Relaxed structures: P4/nmm LaOBr(001) on F-43m GaAs(100)

2 cells of LaOBr(001) on 2 of GaAs(100), with [1-10] along [001]; the film is strained by −3.6% and −3.6% in the plane and +6.0% along its normal. The learned potential PET-MAD placed the film on the substrate, for up to three pairs of terminations. DFT then relaxed up to 6 Å on each side of the interface, with the rest of the substrate held and the rest of the film rigid, and the same atoms of each slab alone.

The interface (16 As, 12 Br, 16 Ga, 12 La and 12 O atoms), relaxed in r2SCAN+rVV10:
68
Lattice="3.9949 3.9949 0 -3.9949 3.9949 0 0 0 57.6" pbc="T T F"
Ga -3.994 3.994 6.795
As -0.006 2.286 6.89
As -0.003 5.702 6.89
Ga 1.994 1.995 8.398
Ga 1.993 5.991 8.397
As -2 3.992 9.845
As 1.999 3.991 9.844
Ga 0 0 11.253
Ga 0 3.995 11.253
As 0 1.998 12.665
As 0 5.992 12.665
Ga -1.998 1.998 14.077
Ga 1.998 1.998 14.077
As -1.998 3.995 15.49
As 1.997 3.995 15.49
Ga 0 0 16.902
Ga 0 3.995 16.902
As 0 1.998 18.315
As 0 5.992 18.315
Ga -1.998 1.998 19.727
Ga 1.998 1.998 19.727
As -1.998 3.995 21.14
As 1.997 3.995 21.14
Ga 0 3.997 22.54
Ga 0 0.002 22.552
As -0.001 2.008 23.951
As -0.001 5.986 23.951
Ga -1.998 2.001 25.378
Ga 1.997 2.001 25.378
As -2.286 3.999 26.868
As 2.284 3.999 26.868
Ga -0.001 3.998 27.097
Br -0.001 2.026 29.452
Br -0.001 5.969 29.453
La -1.998 3.998 31.015
La 1.996 3.998 31.015
O -0.001 0.003 32.268
O -1.999 2 32.276
O 1.996 2 32.276
O -0.001 3.998 32.281
La -0.001 2 33.531
La -0.001 5.995 33.531
Br -1.999 3.998 35.114
Br 1.996 3.998 35.114
Br -0.001 2 37.318
Br -0.001 5.995 37.318
La -1.999 3.998 38.884
La 1.996 3.998 38.884
O -0.002 0.003 40.139
O -1.999 2 40.141
O 1.996 2 40.141
O -0.002 3.998 40.139
La -0.002 2 41.395
La -0.002 5.995 41.395
Br -1.999 3.998 42.961
Br 1.996 3.998 42.961
Br -0.001 2 45.165
Br -0.001 5.995 45.165
La -1.999 3.999 46.731
La 1.996 3.999 46.731
O 0.003 0.005 47.992
O -1.995 2.002 47.993
O 2 2.002 47.993
O 0.003 4 47.992
La -0.001 2.001 49.252
La -0.001 5.996 49.252
Br -1.999 4.001 50.898
Br 1.996 4.001 50.898

The strained slab of P4/nmm LaOBr(001) alone (12 Br, 12 La and 12 O atoms), relaxed in r2SCAN+rVV10:
36
Lattice="3.9949 3.9949 0 -3.9949 3.9949 0 0 0 34.56" pbc="T T F"
Br -0.002 2 6.517
Br -0.002 5.995 6.517
La -2 3.997 8.162
La 1.995 3.997 8.162
O -0.002 0.002 9.419
O -1.999 2 9.42
O 1.996 2 9.419
O -0.001 3.997 9.42
La -0.003 2 10.677
La -0.002 5.995 10.677
Br -2 3.997 12.255
Br 1.995 3.997 12.255
Br -0.003 2 14.459
Br -0.003 5.995 14.459
La -2 3.997 16.026
La 1.995 3.997 16.026
O -0.003 0.003 17.28
O 1.995 1.999 17.282
O -0.003 3.998 17.28
O 1.995 5.994 17.282
La -0.003 2 18.537
La -0.003 5.994 18.537
Br -2 3.997 20.102
Br 1.995 3.997 20.102
Br -0.003 2 22.306
Br -0.003 5.995 22.306
La -2 3.998 23.872
La 1.995 3.998 23.872
O 0.002 0.004 25.133
O -1.996 2.001 25.135
O 1.999 2.001 25.135
O 0.002 3.999 25.133
La -0.002 2.001 26.393
La -0.002 5.996 26.393
Br -2.001 4 28.04
Br 1.994 4 28.04

The interface (16 As, 12 Br, 16 Ga, 12 La and 12 O atoms), relaxed in r2SCAN+rVV10:
68
Lattice="3.9949 3.9949 0 -3.9949 3.9949 0 0 0 60.48" pbc="T T F"
As 0.002 5.972 6.624
Ga -1.498 5.989 8.41
Ga 1.494 5.989 8.416
As -1.999 3.994 9.736
As 1.998 3.991 9.737
Ga 0 0.022 11.169
Ga -0.001 3.974 11.168
As 0 1.998 12.584
As 0 5.992 12.584
Ga -1.998 1.998 13.996
Ga 1.998 1.998 13.996
As -1.998 3.995 15.409
As 1.997 3.995 15.409
Ga 0 0 16.821
Ga 0 3.995 16.821
As 0 1.998 18.234
As 0 5.992 18.234
Ga -1.998 1.998 19.646
Ga 1.998 1.998 19.646
As -1.998 3.995 21.059
As 1.997 3.995 21.059
Ga 0 0 22.471
Ga 0 3.995 22.471
As -0.027 1.998 23.894
As 0.028 5.992 23.872
Ga -1.98 5.992 25.235
Ga 1.976 5.992 25.359
As 2.066 3.929 26.728
As -1.929 4.06 26.728
Ga 0.077 0.482 28.072
Ga 0.076 3.511 28.072
As -0.635 1.997 29.698
Br -2.006 4.008 32.36
Br 1.989 3.981 32.36
La -0.003 1.997 33.984
La -0.003 5.992 33.999
O -0.002 3.994 35.249
O 3.993 3.995 35.249
O 1.996 5.992 35.248
O 1.995 1.997 35.25
La -1.999 3.994 36.508
La 1.996 3.994 36.508
Br -0.001 1.997 38.088
Br -0.001 5.992 38.088
Br -1.999 3.994 40.292
Br 1.996 3.995 40.292
La -0.002 1.997 41.858
La -0.002 5.992 41.858
O 1.996 1.998 43.113
O -0.001 3.994 43.115
O 3.993 3.994 43.115
O 1.996 5.993 43.113
La -1.999 3.994 44.37
La 1.996 3.994 44.37
Br -0.001 1.997 45.935
Br -0.001 5.992 45.935
Br -1.999 3.994 48.139
Br 1.996 3.995 48.139
La -0.001 1.999 49.705
La -0.001 5.993 49.705
O -1.994 1.999 50.966
O -3.992 3.996 50.968
O 0.003 3.996 50.968
O -1.994 5.994 50.966
La -1.998 3.996 52.226
La 1.997 3.996 52.226
Br -0.002 2 53.872
Br -0.002 5.995 53.872
